Relaxed surfaces of AgClP2Ir2 (P4/nmm)

Miller indices refer to the conventional cell with roughly a = 3.9 Å, c = 15.9 Å. A slab's termination, or an adsorbate's site, needn't be the most stable one. Unless it was free, the lattice is the bulk crystal's, which may come from another functional.

A (001) slab (2 Ag, 2 Cl, 4 Ir and 4 P atoms), relaxed in r2SCAN:
12
Lattice="3.9008 0 0 0 3.9008 0 0 0 27.4211" pbc="T T F"
P 2.926 2.926 7.207
Ir 2.926 0.975 8.486
Ir 0.975 2.926 8.486
P 0.975 0.975 9.763
Ag 0.975 0.975 12.209
Cl 2.926 2.926 12.495
Cl 0.975 0.975 14.926
Ag 2.926 2.926 15.212
P 2.926 2.926 17.658
Ir 2.926 0.975 18.935
Ir 0.975 2.926 18.935
P 0.975 0.975 20.214

A (102) slab (6 Ag, 6 Cl, 12 Ir and 12 P atoms), relaxed in r2SCAN:
36
Lattice="3.9008 0 0 0 17.5584 0 0 0 24.2885" pbc="T T F"
Ir 0.975 8.386 7.347
Cl 0.975 12.933 7.315
P 2.926 9.399 7.717
P 0.975 6.292 8.315
Ir 0.975 1.705 8.531
Ag 2.926 11.638 8.663
Ag 0.975 14.989 8.732
P 2.926 2.726 8.901
Ir 2.926 7.415 8.954
P 0.975 17.214 9.569
Ir 2.926 0.793 10.183
Cl 2.926 13.876 10.253
Cl 0.975 10.88 10.594
Ir 0.975 6.448 10.652
P 2.926 7.578 11.269
P 0.975 4.405 11.785
Ir 0.975 17.445 11.9
Ag 0.975 13.138 12.083
Ag 2.926 9.846 12.205
Ir 2.926 5.539 12.389
P 2.926 1.021 12.503
P 0.975 15.407 13.02
Ir 2.926 16.536 13.636
Cl 2.926 12.104 13.695
Cl 0.975 9.108 14.036
Ir 0.975 4.633 14.105
P 2.926 5.77 14.72
Ir 0.975 15.569 15.335
P 0.975 2.7 15.387
Ag 2.926 7.996 15.556
Ag 0.975 11.346 15.625
Ir 2.926 3.721 15.757
P 2.926 16.692 15.974
P 0.975 13.585 16.571
Ir 2.926 14.598 16.941
Cl 2.926 10.052 16.974

A (219) slab (18 Ag, 18 Cl, 36 Ir and 36 P atoms), relaxed in r2SCAN with the first 40 atoms held:
108
Lattice="8.7224 0 0 3.489 22.2246 0 0 0 25.2445" pbc="T T F"
Ir 3.053 12.636 10.472
Ag 5.67 7.532 10.636
Ag 6.542 3.559 10.904
Ir 5.67 13.252 11.089
Ir 3.925 20.68 11.069
Cl 9.159 4.37 11.327
P 1.308 0.593 11.4
Cl 8.286 7.953 11.448
P 7.414 11.731 11.375
P 6.542 15.391 11.418
P 5.67 19.157 11.357
Ir 8.286 13.868 11.706
Ir 6.542 21.297 11.686
Ag 2.181 8.764 11.871
Ag 3.053 4.792 12.139
Ir 10.903 14.484 12.324
Ir 9.159 21.913 12.303
P 6.542 1.825 12.635
Cl 5.67 5.603 12.562
P 3.925 12.963 12.61
P 10.903 20.389 12.591
Cl 4.797 9.186 12.683
P 3.053 16.624 12.653
Ir 8.286 0.304 12.921
Ir 4.797 15.1 12.941
Ag 7.414 9.997 13.106
Ag 8.286 6.024 13.373
Ir 2.181 0.921 13.538
Ir 7.414 15.716 13.558
Cl 2.181 6.835 13.796
P 9.159 14.195 13.844
P 7.414 21.622 13.826
P 3.053 3.058 13.87
Cl 10.031 10.418 13.917
P 8.286 17.856 13.888
Ir 4.797 1.537 14.155
Ir 10.031 16.333 14.176
Ag 3.925 11.229 14.34
Ag 4.797 7.257 14.608
Ir 7.414 2.153 14.773
Cl 2.492 0.704 7.248
Ir 7.459 9.422 7.642
Ir 5.784 16.88 7.603
P 8.317 11.54 7.696
P 6.624 19.005 7.678
Cl 1.632 4.297 7.882
P 9.204 8.111 7.891
P 7.538 15.578 7.867
Ag 0.212 0.266 8.126
Ir 8.406 17.561 8.147
Ir 10.099 10.095 8.16
Ag 4.652 1.069 8.476
Cl 7.066 1.909 8.462
Ag 3.995 4.921 8.46
Ir 3.852 10.711 8.719
Ir 10.835 18.162 8.707
P 3.864 16.78 8.759
Cl 6.408 5.497 8.946
P 5.591 9.305 8.907
P 4.782 12.844 8.932
P 11.76 20.277 8.929
Ir 4.802 18.819 9.213
Ir 6.53 11.376 9.252
Ag 9.163 6.202 9.377
Ag 1.407 2.377 9.666
Ir 9.149 12.036 9.836
Ir 7.416 19.446 9.84
P 2.169 10.489 10.243
P 10.031 14.152 10.184
P 8.286 21.554 10.177
Cl 3.982 2.937 10.337
Cl 3.044 6.773 10.277
P 9.167 17.878 10.275
Ir 10.031 20.069 10.471
Ir 3.925 16.945 14.773
Cl 6.485 11.851 14.907
P 8.298 4.3 15.002
Cl 7.423 8.016 14.968
P 4.789 19.135 14.969
P 0.436 0.636 15.06
P 5.67 15.459 15.067
Ir 1.318 2.753 15.409
Ir 6.54 17.567 15.405
Ag 9.06 12.412 15.579
Ag 10.026 8.586 15.867
Ir 3.937 3.413 15.992
Ir 9.154 18.194 16.032
P 5.685 1.944 16.313
P 4.876 5.483 16.338
Cl 4.059 9.291 16.298
P 10.918 16.736 16.316
Ir 6.615 4.078 16.526
Ir 3.121 18.851 16.538
P 10.092 20.233 16.485
Ag 6.471 9.867 16.785
Cl 3.401 12.88 16.783
Ag 5.815 13.719 16.769
Ir 9.091 4.694 17.084
Ag 10.255 14.523 17.118
Ir 5.549 19.452 17.098
P 1.263 6.678 17.353
Cl 8.835 10.491 17.362
P 6.418 21.435 17.377
P 2.15 3.249 17.548
Ir 3.008 5.366 17.602
P 7.332 18.008 17.567
Ir 8.172 20.133 17.641
Cl 7.974 14.084 17.997
